Relaxed structures from a DFT study of a vacancy of O at the 180° domain wall on (010) in polar orthorhombic (Pca21) ZrO2

They can include metastable forms and reference structures, such as a clean host or a free molecule. Learned potentials proposed many of the starting structures, and made any amorphous part.

The defect with the wall at one place (O111Zr56, charge +2), relaxed in r2SCAN+rVV10:
167
Lattice="5.0826 5.2714 0 -5.0826 5.2714 0 0.0007 0.0002 35.3542" pbc="T T T"
O -1.28 1.376 0.227
O -3.821 6.533 0.226
O 1.262 6.533 0.226
O -1.28 6.648 0.228
Zr 0.022 2.813 1.167
Zr -2.519 5.093 1.165
Zr 2.564 5.092 1.165
Zr 0.022 8.085 1.167
O -3.158 3.302 2.129
O 1.924 3.302 2.129
O -0.618 4.6 2.129
O -0.618 9.872 2.129
O -0.6 1.961 2.91
O -3.143 5.939 2.91
O 1.94 5.939 2.91
O -0.6 7.232 2.91
Zr 0.059 0.166 3.861
Zr 0.059 5.437 3.861
Zr -2.483 7.73 3.86
Zr 2.6 7.731 3.859
O -1.211 3.874 4.833
O -3.753 4.019 4.834
O 1.329 4.019 4.834
O -1.211 9.145 4.833
O -1.202 6.508 5.255
O 3.881 6.508 5.255
O -3.743 6.656 5.255
O 1.34 6.656 5.255
Zr 0.066 2.798 6.19
Zr -2.474 5.091 6.19
Zr 2.608 5.092 6.188
Zr 0.067 8.069 6.19
O -3.124 3.3 7.178
O 1.958 3.3 7.179
O -0.584 4.585 7.18
O -0.584 9.857 7.179
O -0.57 1.957 7.96
O -3.112 5.925 7.961
O 1.97 5.924 7.959
O -0.57 7.229 7.962
Zr 0.076 0.163 8.884
Zr 0.078 5.434 8.886
Zr -2.463 7.719 8.883
Zr 2.619 7.715 8.883
O 1.328 3.889 9.869
O -1.212 3.987 9.869
O 1.329 9.158 9.864
O -1.214 9.262 9.864
O -1.184 1.241 10.311
O -1.186 6.509 10.311
O -3.726 6.637 10.309
O 1.358 6.634 10.309
Zr 0.056 2.79 11.202
Zr -2.496 5.084 11.195
Zr 2.598 5.081 11.205
Zr 0.051 8.063 11.204
O -1.804 3.319 12.237
O 0.737 4.55 12.248
O -4.367 4.566 12.223
O -1.821 8.571 12.23
O 0.672 1.941 12.995
O -1.881 5.917 12.994
O 3.223 5.916 12.99
O 0.684 7.205 12.973
Zr 0.015 0.147 13.904
Zr -0.027 5.417 13.883
Zr -2.554 7.733 13.901
Zr 2.554 7.719 13.881
O 1.313 9.108 14.913
O 1.278 3.813 15.014
O -1.223 4.019 15.003
O 3.832 4.033 14.958
O -1.29 1.424 15.326
O 1.238 6.441 15.307
O -1.293 6.719 15.302
O -3.838 6.46 15.367
Zr 2.535 5.113 16.205
Zr 0.064 8.033 16.239
Zr 0.002 2.736 16.334
Zr -2.497 5.115 16.265
O -4.165 4.439 17.319
O -1.614 3.483 17.488
O 0.984 4.339 17.518
O -1.494 8.881 17.495
O -1.742 6.134 17.895
O 3.176 6.125 17.881
O 0.733 7.131 17.961
O 0.723 1.718 18.132
Zr 4.764 5.189 18.726
Zr 2.436 2.614 18.868
Zr -0.122 5.363 18.924
Zr 2.451 7.816 19.004
O 1.086 9.183 20.005
O 1.099 3.64 20.134
O 3.595 4.103 20.051
O -1.441 4.178 20.099
O -1.244 1.447 20.287
O 1.064 6.429 20.35
O -1.77 6.782 20.398
Zr 2.372 5.117 21.44
Zr -0.203 8.055 21.405
Zr -0.262 2.869 21.494
Zr -2.712 5.133 21.518
O 0.569 9.808 22.355
O 3.198 3.438 22.459
O -1.979 3.455 22.452
O 0.629 4.554 22.465
O 0.835 1.776 22.791
O 3.237 6.116 22.987
O 0.655 7.198 23.035
O -1.814 6.041 23.06
Zr -0.137 0.15 24.09
Zr -2.636 7.761 24.11
Zr -0.101 5.455 24.154
Zr 2.396 7.761 24.167
O 1.127 3.832 25.064
O -1.418 4.085 25.072
O 3.668 4.09 25.073
O 1.113 9.136 25.061
O 1.146 1.226 25.36
O -1.375 1.427 25.425
O 1.17 6.513 25.46
O -1.384 6.717 25.461
Zr -0.122 2.81 26.482
Zr -2.667 5.138 26.48
Zr 2.432 5.114 26.499
Zr -0.12 8.093 26.501
O -1.962 3.346 27.419
O 3.135 3.348 27.44
O 0.589 4.592 27.424
O 0.587 9.874 27.424
O 0.647 1.935 28.12
O -1.911 5.988 28.141
O 3.178 5.999 28.137
O 0.626 7.218 28.148
Zr -0.069 0.178 29.182
Zr -0.07 5.446 29.178
Zr -2.609 7.75 29.184
Zr 2.471 7.758 29.177
O 1.189 3.876 30.108
O -1.352 4.05 30.109
O 3.732 4.051 30.112
O 1.189 9.151 30.109
O -1.332 1.409 30.513
O -3.875 6.521 30.515
O 1.21 6.52 30.516
O -1.333 6.676 30.519
Zr -0.066 2.815 31.518
Zr -2.607 5.109 31.517
Zr 2.475 5.11 31.515
Zr -0.065 8.085 31.518
O -1.943 3.314 32.452
O 3.14 3.313 32.452
O 0.6 4.607 32.453
O 0.6 9.878 32.453
O 0.627 1.967 33.228
O -1.913 5.95 33.229
O 3.17 5.951 33.226
O 0.627 7.239 33.228
Zr -0.018 0.181 34.211
Zr -0.018 5.452 34.211
Zr -2.559 7.734 34.209
Zr 2.524 7.733 34.21
O -1.254 3.896 35.133
O -3.796 4.014 35.134
O 1.286 4.014 35.134
O -1.254 9.168 35.133

The defect with the wall at one place (O111Zr56, charge +2), relaxed in r2SCAN+rVV10:
167
Lattice="5.0826 5.2714 0 -5.0826 5.2714 0 0.0007 0.0002 35.3542" pbc="T T T"
O -1.294 1.4 0.219
O -3.837 6.542 0.217
O 1.245 6.546 0.216
O -1.296 6.667 0.219
Zr 0.016 2.824 1.103
Zr -2.536 5.118 1.11
Zr 2.552 5.117 1.111
Zr 0.005 8.098 1.113
O 1.886 3.343 2.132
O -0.677 4.589 2.146
O 4.422 4.609 2.138
O -3.218 3.359 2.157
O -0.599 1.991 2.902
O -3.154 5.968 2.902
O 1.918 5.976 2.88
O -0.622 7.263 2.897
Zr 0.075 0.175 3.808
Zr 0.05 5.46 3.789
Zr -2.494 7.761 3.812
Zr 2.631 7.763 3.791
O 1.291 4.073 4.824
O -1.256 3.887 4.914
O -3.758 4.097 4.924
O -1.23 9.145 4.867
O -1.188 6.481 5.232
O 3.897 6.459 5.21
O 1.366 6.741 5.214
O 1.359 1.452 5.276
Zr 2.539 5.148 6.149
Zr 0.067 8.066 6.113
Zr 0.018 2.792 6.175
Zr -2.482 5.173 6.242
O 1.676 3.477 7.235
O 4.091 4.295 7.406
O -0.878 4.417 7.406
O 1.609 8.846 7.431
O -0.74 1.769 7.801
O -0.579 7.05 7.784
O 1.866 6.055 7.866
O -3.205 6.194 8.038
Zr -2.16 7.992 8.634
Zr -2.356 2.552 8.829
Zr -4.912 5.29 8.776
Zr 0.155 5.361 8.911
O 1.521 4.001 9.916
O -1.035 3.726 10.011
O -3.573 4.27 10.044
O -0.988 9.073 9.96
O -1.231 6.457 10.192
O -0.7 1.121 10.307
O 1.546 6.754 10.257
Zr 2.81 5.126 11.314
Zr 0.235 8.061 11.35
Zr 0.237 2.771 11.429
Zr -2.213 5.04 11.404
O 2.036 3.374 12.265
O -3.109 3.357 12.378
O -0.499 4.449 12.364
O -0.595 9.739 12.37
O -3.318 6.136 12.693
O 1.945 5.984 12.942
O -0.638 7.058 12.891
O -0.669 1.864 12.966
Zr -4.924 5.418 14.017
Zr -2.341 7.759 13.998
Zr 0.208 5.418 14.076
Zr 2.705 7.725 14.063
O -1.06 3.822 14.982
O 1.492 4.045 14.971
O -3.605 4.077 14.974
O -1.063 9.088 14.982
O -1.103 6.481 15.333
O -3.624 6.683 15.266
O -1.093 1.19 15.369
O 1.434 6.668 15.369
Zr 0.19 2.769 16.389
Zr -2.356 5.099 16.391
Zr 2.724 5.087 16.41
Zr 0.173 8.065 16.408
O -3.068 3.317 17.333
O 2.017 3.306 17.333
O -0.517 4.562 17.328
O -0.532 9.831 17.349
O -0.568 1.92 18.049
O -3.126 5.974 18.029
O -0.575 7.181 18.045
O 1.977 5.961 18.057
Zr 0.13 0.158 19.093
Zr 0.132 5.421 19.086
Zr -2.41 7.73 19.091
Zr 2.674 7.733 19.086
O -1.127 3.858 20.018
O -3.668 4.033 20.017
O 1.414 4.028 20.018
O -1.129 9.128 20.02
O -1.147 1.232 20.427
O -1.147 6.499 20.422
O -3.687 6.659 20.423
O 1.393 6.66 20.424
Zr 0.128 2.799 21.426
Zr -2.413 5.094 21.427
Zr 2.668 5.094 21.426
Zr 0.128 8.069 21.424
O -3.079 3.301 22.361
O 2.003 3.301 22.362
O -0.536 4.594 22.361
O -0.536 9.867 22.361
O -0.566 1.958 23.137
O -3.107 5.941 23.136
O 1.977 5.941 23.137
O -0.567 7.228 23.134
Zr 0.079 0.175 24.118
Zr 0.08 5.447 24.119
Zr -2.462 7.728 24.12
Zr 2.621 7.728 24.12
O 1.317 3.894 25.042
O -1.226 4.013 25.041
O 3.857 4.012 25.041
O 1.317 9.165 25.042
O -1.2 1.26 25.491
O -1.2 6.532 25.49
O -3.742 6.647 25.489
O 1.34 6.647 25.489
Zr 0.039 2.815 26.427
Zr -2.503 5.095 26.429
Zr 2.58 5.095 26.429
Zr 0.039 8.087 26.428
O -1.862 3.308 27.391
O -4.405 4.606 27.391
O 0.678 4.606 27.391
O -1.862 8.579 27.391
O 0.662 1.97 28.172
O -1.88 5.947 28.173
O 3.202 5.947 28.173
O 0.662 7.241 28.172
Zr 0.003 0.178 29.122
Zr 0.003 5.449 29.122
Zr -2.539 7.742 29.123
Zr 2.544 7.742 29.123
O 1.273 3.889 30.096
O -1.269 4.034 30.096
O 3.814 4.035 30.096
O 1.273 9.161 30.096
O -1.278 1.401 30.518
O -3.82 6.524 30.518
O 1.263 6.524 30.517
O -1.278 6.672 30.517
Zr -0.005 8.088 31.45
Zr -0.005 2.817 31.452
Zr -2.546 5.111 31.452
Zr 2.536 5.111 31.453
O -1.895 3.323 32.442
O 3.188 3.323 32.441
O -4.437 4.608 32.441
O 0.645 4.609 32.441
O 0.632 1.984 33.223
O -1.91 5.951 33.222
O 3.173 5.95 33.224
O 0.633 7.255 33.221
Zr -0.017 0.19 34.145
Zr -0.015 5.465 34.145
Zr -2.556 7.745 34.146
Zr 2.525 7.746 34.148
O -1.267 3.921 35.131
O -3.807 4.02 35.131
O 1.274 4.022 35.126
O -1.266 9.189 35.127

The defect with the wall at one place (O111Zr56, charge +2), relaxed in r2SCAN+rVV10:
167
Lattice="5.0826 5.2714 0 -5.0826 5.2714 0 0.0007 0.0002 35.3542" pbc="T T T"
O -1.279 1.371 0.226
O -3.82 6.521 0.224
O 1.263 6.521 0.224
O -1.279 6.643 0.226
Zr 0.025 2.803 1.14
Zr -2.516 5.085 1.139
Zr 2.567 5.086 1.139
Zr 0.026 8.074 1.14
O -3.159 3.298 2.128
O 1.921 3.299 2.13
O -0.62 4.588 2.127
O -0.621 9.857 2.13
O -0.591 1.957 2.91
O -3.135 5.928 2.908
O 1.95 5.927 2.909
O -0.59 7.228 2.91
Zr 0.065 0.159 3.833
Zr 0.067 5.428 3.834
Zr -2.475 7.721 3.832
Zr 2.606 7.721 3.834
O -1.212 3.867 4.834
O -3.755 4.012 4.83
O 1.329 4.01 4.838
O -1.214 9.136 4.839
O -1.191 6.491 5.251
O 3.893 6.495 5.254
O 1.352 6.648 5.255
O -3.73 6.652 5.256
Zr 0.069 2.785 6.164
Zr -2.476 5.087 6.164
Zr 2.613 5.085 6.169
Zr 0.069 8.055 6.165
O -3.121 3.289 7.167
O 1.939 3.309 7.197
O -0.61 4.559 7.194
O -0.586 9.84 7.192
O -0.576 7.215 7.941
O -0.558 1.945 7.956
O -3.109 5.916 7.967
O 1.974 5.912 7.967
Zr 2.644 7.717 8.847
Zr 0.092 0.15 8.871
Zr 0.074 5.426 8.855
Zr -2.465 7.71 8.871
O -3.732 3.878 9.829
O 1.312 3.877 9.919
O -1.186 3.958 9.914
O -1.22 9.238 9.88
O -1.166 1.229 10.314
O -1.169 6.513 10.28
O -3.711 6.649 10.345
O 1.369 6.63 10.296
Zr 2.564 5.099 11.141
Zr -2.465 5.087 11.197
Zr 0.093 8.055 11.175
Zr 0.036 2.762 11.264
O -4.26 4.529 12.175
O -1.733 3.389 12.341
O 0.862 4.412 12.389
O -1.575 8.829 12.39
O -1.791 6.067 12.887
O 3.094 6.058 12.9
O 0.664 7.208 12.968
O 0.692 1.766 13.114
Zr 4.77 5.218 13.679
Zr 2.471 2.57 13.825
Zr -0.096 5.413 13.895
Zr 2.469 7.802 13.968
O 1.126 9.23 14.925
O -1.403 4.144 15.009
O 3.639 4.069 14.985
O 1.147 3.671 15.059
O -1.2 1.42 15.255
O 1.122 6.464 15.318
O -1.693 6.754 15.351
Zr -0.157 8.069 16.346
Zr -0.211 2.878 16.421
Zr 2.422 5.108 16.376
Zr -2.668 5.111 16.451
O 0.605 9.817 17.292
O -1.949 3.43 17.373
O 3.225 3.424 17.393
O 0.649 4.57 17.389
O 0.843 1.791 17.747
O 3.244 6.094 17.948
O -1.811 6.022 18.013
O 0.661 7.209 17.993
Zr -0.109 0.152 19.037
Zr -0.075 5.454 19.093
Zr -2.608 7.757 19.054
Zr 2.423 7.756 19.11
O 1.153 3.834 19.999
O -1.393 4.077 20.007
O 3.695 4.085 20.014
O 1.14 9.137 20.002
O 1.172 1.228 20.306
O -1.349 1.423 20.369
O 1.197 6.513 20.403
O -1.358 6.711 20.404
Zr -0.097 2.81 21.422
Zr -2.643 5.134 21.421
Zr 2.455 5.112 21.439
Zr -0.096 8.092 21.442
O -1.939 3.344 22.36
O 3.157 3.346 22.381
O 0.611 4.59 22.364
O 0.609 9.872 22.366
O 0.661 1.933 23.061
O -1.895 5.986 23.081
O 3.194 5.997 23.077
O 0.643 7.215 23.088
Zr -0.058 0.175 24.123
Zr -0.059 5.443 24.118
Zr -2.598 7.75 24.124
Zr 2.483 7.758 24.118
O 1.196 3.869 25.055
O -1.344 4.053 25.056
O 3.74 4.055 25.059
O 1.197 9.145 25.057
O -1.322 1.414 25.45
O -3.865 6.513 25.452
O 1.22 6.512 25.452
O -1.322 6.681 25.455
Zr -0.056 2.809 26.463
Zr -2.597 5.112 26.462
Zr 2.485 5.113 26.461
Zr -0.054 8.08 26.463
O -1.908 3.329 27.418
O 3.175 3.328 27.418
O 0.634 4.589 27.418
O 0.635 9.86 27.419
O 0.652 1.945 28.149
O 3.195 5.971 28.148
O 0.652 7.216 28.15
O -1.889 5.969 28.15
Zr -0.035 0.169 29.155
Zr -0.035 5.441 29.155
Zr -2.576 7.743 29.153
Zr 2.506 7.743 29.154
O 1.229 3.873 30.107
O -1.311 4.036 30.107
O 3.771 4.036 30.107
O 1.229 9.144 30.107
O -1.307 1.396 30.516
O -3.848 6.512 30.517
O 1.235 6.512 30.517
O -1.307 6.668 30.517
Zr -0.036 2.805 31.489
Zr -2.578 5.1 31.488
Zr 2.505 5.1 31.488
Zr -0.036 8.076 31.489
O -1.918 3.306 32.449
O 3.165 3.306 32.449
O 0.625 4.596 32.45
O 0.625 9.867 32.45
O 0.634 1.962 33.228
O -1.906 5.937 33.227
O 3.177 5.937 33.227
O 0.634 7.234 33.228
Zr -0.01 0.172 34.183
Zr -0.01 5.443 34.183
Zr -2.551 7.724 34.181
Zr 2.531 7.724 34.181
O -1.253 3.891 35.13
O -3.795 4.002 35.132
O 1.288 4.001 35.132
O -1.253 9.163 35.131

The defect with the wall at one place (O111Zr56, charge +2), relaxed in r2SCAN+rVV10:
167
Lattice="5.0826 5.2714 0 -5.0826 5.2714 0 0.0007 0.0002 35.3542" pbc="T T T"
O -1.307 1.38 0.224
O -3.849 6.533 0.225
O 1.234 6.533 0.224
O -1.307 6.652 0.224
Zr -0.01 2.814 1.143
Zr -2.551 5.1 1.143
Zr 2.531 5.1 1.143
Zr -0.01 8.086 1.142
O 1.876 3.316 2.131
O -0.665 4.599 2.132
O 4.417 4.599 2.13
O 1.875 8.587 2.132
O -0.646 1.974 2.91
O -3.187 5.941 2.91
O 1.895 5.942 2.91
O -0.648 7.245 2.909
Zr 0.004 0.177 3.836
Zr 0.005 5.451 3.837
Zr -2.535 7.739 3.835
Zr 2.546 7.74 3.838
O -1.282 3.885 4.844
O -3.823 4.035 4.845
O 1.259 4.035 4.841
O -1.281 9.154 4.84
O 1.283 1.408 5.251
O -1.259 6.509 5.255
O 3.825 6.511 5.254
O 1.281 6.684 5.251
Zr -0.004 2.805 6.168
Zr -2.555 5.116 6.171
Zr 2.532 5.113 6.174
Zr -0.014 8.078 6.175
O 1.84 3.34 7.206
O -0.721 4.567 7.216
O 4.375 4.582 7.208
O 1.82 8.626 7.221
O -0.671 1.967 7.946
O -3.218 5.963 7.948
O 1.848 5.97 7.928
O -0.687 7.238 7.949
Zr 0.011 0.164 8.87
Zr -0.015 5.447 8.857
Zr -2.553 7.745 8.878
Zr 2.56 7.746 8.851
O -1.315 3.891 9.932
O 1.236 4.044 9.863
O -3.822 4.055 9.941
O -1.286 9.148 9.906
O 1.293 1.396 10.34
O -1.247 6.504 10.323
O 3.833 6.475 10.283
O 1.304 6.691 10.292
Zr -0.03 2.795 11.214
Zr 2.497 5.121 11.192
Zr 0.024 8.061 11.17
Zr -2.531 5.122 11.278
O 1.795 3.335 12.18
O 4.233 4.425 12.342
O -0.71 4.561 12.301
O 1.806 8.668 12.322
O -0.748 1.886 12.917
O 1.887 5.899 13.03
O -0.549 7.168 12.979
O -3.231 6.061 13.184
Zr -0.011 0.117 13.845
Zr -2.313 7.933 13.762
Zr -0.004 5.417 13.981
Zr 2.556 7.727 13.951
O 1.29 3.59 14.986
O -1.27 4.01 14.969
O 3.827 4.042 14.968
O 1.269 9.202 14.966
O -1.433 6.581 15.337
O -0.999 1.256 15.361
O 1.319 6.604 15.366
Zr -0.051 2.859 16.421
Zr -2.5 5.028 16.42
Zr 2.584 5.081 16.374
Zr -0.002 8.06 16.357
O -4.353 4.56 17.301
O 0.716 4.611 17.3
O -1.793 8.636 17.35
O -1.818 3.357 17.36
O 0.877 1.825 17.845
O -1.765 5.973 18.037
O 3.29 6.017 17.997
O 0.722 7.217 18.046
Zr 0.01 0.138 19.057
Zr 0.02 5.438 19.085
Zr -2.5 7.729 19.066
Zr 2.526 7.731 19.124
O 1.253 3.834 19.973
O -1.29 4.047 20.004
O 3.801 4.051 20.006
O 1.247 9.127 20.011
O -3.804 6.496 20.342
O -1.247 1.397 20.382
O 1.294 6.499 20.412
O -1.25 6.673 20.41
Zr 0.001 2.801 21.419
Zr -2.545 5.108 21.426
Zr 2.548 5.091 21.433
Zr -0.004 8.075 21.442
O -1.856 3.32 22.36
O -4.395 4.587 22.368
O 0.691 4.579 22.357
O -1.853 8.59 22.371
O 0.72 1.923 23.073
O -1.83 5.97 23.089
O 3.254 5.976 23.082
O 0.708 7.201 23.095
Zr 0.005 0.162 24.123
Zr 0.005 5.429 24.119
Zr -2.537 7.738 24.126
Zr 2.546 7.745 24.12
O 1.253 3.859 25.055
O -1.288 4.042 25.056
O 3.795 4.042 25.056
O 1.254 9.133 25.057
O -1.266 1.401 25.452
O -3.809 6.505 25.454
O 1.276 6.503 25.455
O -1.266 6.668 25.457
Zr -0.008 2.803 26.462
Zr -2.548 5.101 26.463
Zr 2.534 5.102 26.461
Zr -0.007 8.073 26.461
O -1.868 3.32 27.418
O -4.41 4.585 27.418
O 0.673 4.585 27.418
O -1.869 8.59 27.417
O 3.223 5.967 28.149
O 0.681 1.939 28.15
O -1.861 5.966 28.152
O 0.681 7.21 28.151
Zr -0.014 0.165 29.154
Zr -0.014 5.437 29.154
Zr -2.556 7.742 29.154
Zr 2.527 7.741 29.155
O 1.243 3.872 30.107
O -1.298 4.036 30.107
O 3.784 4.036 30.106
O 1.243 9.143 30.107
O -1.294 1.395 30.517
O -3.835 6.513 30.517
O 1.247 6.513 30.517
O -1.294 6.666 30.517
Zr -0.03 2.808 31.487
Zr -2.571 5.101 31.488
Zr 2.511 5.1 31.488
Zr -0.03 8.08 31.487
O -1.921 3.307 32.449
O 3.162 3.307 32.449
O 0.62 4.602 32.448
O 0.62 9.874 32.449
O 0.621 1.967 33.228
O -1.921 5.944 33.228
O 3.162 5.944 33.228
O 0.621 7.238 33.227
Zr -0.031 0.178 34.181
Zr -0.031 5.449 34.181
Zr -2.573 7.734 34.181
Zr 2.51 7.734 34.181
O -1.281 3.902 35.133
O -3.822 4.011 35.133
O 1.26 4.011 35.133
O -1.281 9.174 35.133

The defect with the wall at one place (O111Zr56, charge +2), relaxed in r2SCAN+rVV10:
167
Lattice="5.0826 5.2714 0 -5.0826 5.2714 0 0.0007 0.0002 35.3542" pbc="T T T"
O -1.253 1.384 0.218
O -3.795 6.536 0.22
O 1.287 6.536 0.219
O -1.253 6.655 0.218
Zr 0.044 2.818 1.134
Zr -2.497 5.105 1.135
Zr 2.585 5.105 1.135
Zr 0.045 8.09 1.133
O -3.155 3.323 2.127
O 1.929 3.322 2.125
O -0.611 4.604 2.126
O -0.611 9.876 2.125
O -0.591 1.981 2.904
O -3.131 5.948 2.903
O 1.952 5.949 2.903
O -0.593 7.253 2.902
Zr 0.061 0.184 3.827
Zr 0.061 5.459 3.827
Zr -2.478 7.748 3.827
Zr 2.603 7.748 3.83
O -1.227 3.893 4.842
O -3.767 4.047 4.843
O 1.314 4.047 4.837
O -1.225 9.162 4.836
O -1.2 1.246 5.246
O 1.341 1.421 5.242
O -1.201 6.515 5.247
O 1.339 6.699 5.242
Zr 0.052 2.813 6.159
Zr -2.501 5.129 6.165
Zr 2.587 5.126 6.167
Zr 0.041 8.087 6.168
O -3.231 3.382 7.236
O 1.876 3.363 7.209
O -0.689 4.564 7.225
O 4.412 4.585 7.216
O -0.618 1.97 7.932
O -3.169 5.985 7.934
O 1.898 5.993 7.91
O -0.64 7.244 7.929
Zr 0.054 5.457 8.842
Zr 2.637 7.766 8.842
Zr 0.083 0.169 8.862
Zr -2.487 7.766 8.866
O 1.297 4.079 9.877
O -1.221 9.141 9.926
O -1.251 3.883 9.965
O -3.752 4.1 9.985
O 1.369 1.451 10.323
O -1.177 6.484 10.29
O 3.908 6.458 10.264
O 1.377 6.742 10.268
Zr 0.026 2.794 11.225
Zr 2.547 5.147 11.201
Zr 0.078 8.066 11.172
Zr -2.471 5.171 11.298
O 1.717 3.448 12.259
O -0.824 4.452 12.425
O 4.12 4.314 12.451
O 1.652 8.823 12.475
O -0.739 1.791 12.865
O 1.874 6.03 12.936
O -0.566 7.071 12.862
O -3.205 6.18 13.101
Zr -2.17 7.989 13.693
Zr -4.933 5.314 13.836
Zr -2.376 2.524 13.9
Zr 0.134 5.375 13.98
O -1.067 3.754 15.04
O 1.488 3.984 14.953
O -1.018 9.098 15.009
O -3.61 4.27 15.1
O -1.261 6.483 15.274
O 1.508 6.73 15.326
O -0.748 1.152 15.37
Zr 2.786 5.105 16.366
Zr 0.206 8.074 16.402
Zr 0.204 2.806 16.467
Zr -2.242 5.029 16.456
O 2.056 3.311 17.27
O -3.067 3.302 17.378
O -0.469 4.506 17.366
O -0.567 9.778 17.388
O -3.257 6.067 17.855
O 1.983 5.93 18.045
O -0.598 7.112 18.006
O -0.617 1.917 18.075
Zr 0.095 0.153 19.095
Zr 0.151 5.436 19.142
Zr -2.412 7.723 19.069
Zr 2.653 7.702 19.117
O -3.739 3.881 19.99
O 1.356 3.86 19.98
O -1.194 4.009 19.985
O -1.2 9.258 20
O -1.164 6.531 20.416
O -3.686 6.611 20.372
O 1.378 6.619 20.443
O -1.159 1.236 20.451
Zr 0.083 2.787 21.412
Zr -2.462 5.077 21.42
Zr 2.627 5.063 21.438
Zr 0.077 8.078 21.427
O -1.812 3.283 22.335
O -4.356 4.592 22.343
O 0.722 4.585 22.331
O -1.81 8.558 22.354
O 0.743 1.929 23.095
O -1.804 5.94 23.108
O 3.27 5.937 23.122
O 0.732 7.209 23.114
Zr 0.06 0.153 24.122
Zr 0.062 5.424 24.115
Zr -2.48 7.723 24.126
Zr 2.601 7.729 24.117
O 1.315 3.858 25.045
O -1.227 4.024 25.047
O 1.315 9.132 25.049
O 3.857 4.023 25.052
O -1.206 1.387 25.459
O -3.75 6.5 25.457
O 1.333 6.5 25.459
O -1.207 6.653 25.46
Zr 0.052 2.797 26.454
Zr -2.488 5.091 26.456
Zr 2.594 5.093 26.455
Zr 0.053 8.067 26.454
O -1.813 3.312 27.412
O -4.355 4.579 27.412
O 0.727 4.58 27.411
O -1.814 8.582 27.411
O 0.732 1.936 28.149
O 3.272 5.958 28.149
O -1.81 5.958 28.15
O 0.732 7.208 28.151
Zr 0.042 0.161 29.146
Zr 0.042 5.433 29.147
Zr -2.5 7.736 29.148
Zr 2.582 7.736 29.149
O 1.3 3.87 30.101
O -1.242 4.031 30.101
O 3.841 4.031 30.101
O 1.301 9.141 30.101
O -1.238 1.391 30.513
O -3.78 6.511 30.513
O 1.303 6.511 30.514
O -1.238 6.662 30.513
Zr 0.026 2.807 31.479
Zr -2.515 5.099 31.48
Zr 2.568 5.099 31.481
Zr 0.026 8.078 31.479
O -1.866 3.307 32.443
O -4.409 4.602 32.443
O 0.674 4.602 32.442
O -1.866 8.578 32.443
O 0.674 1.968 33.223
O -1.868 5.943 33.223
O 3.214 5.944 33.223
O 0.674 7.24 33.223
Zr 0.023 0.18 34.172
Zr 0.023 5.452 34.172
Zr -2.519 7.735 34.174
Zr 2.564 7.735 34.174
O -1.227 3.905 35.128
O -3.768 4.014 35.127
O 1.314 4.014 35.127
O -1.227 9.177 35.127
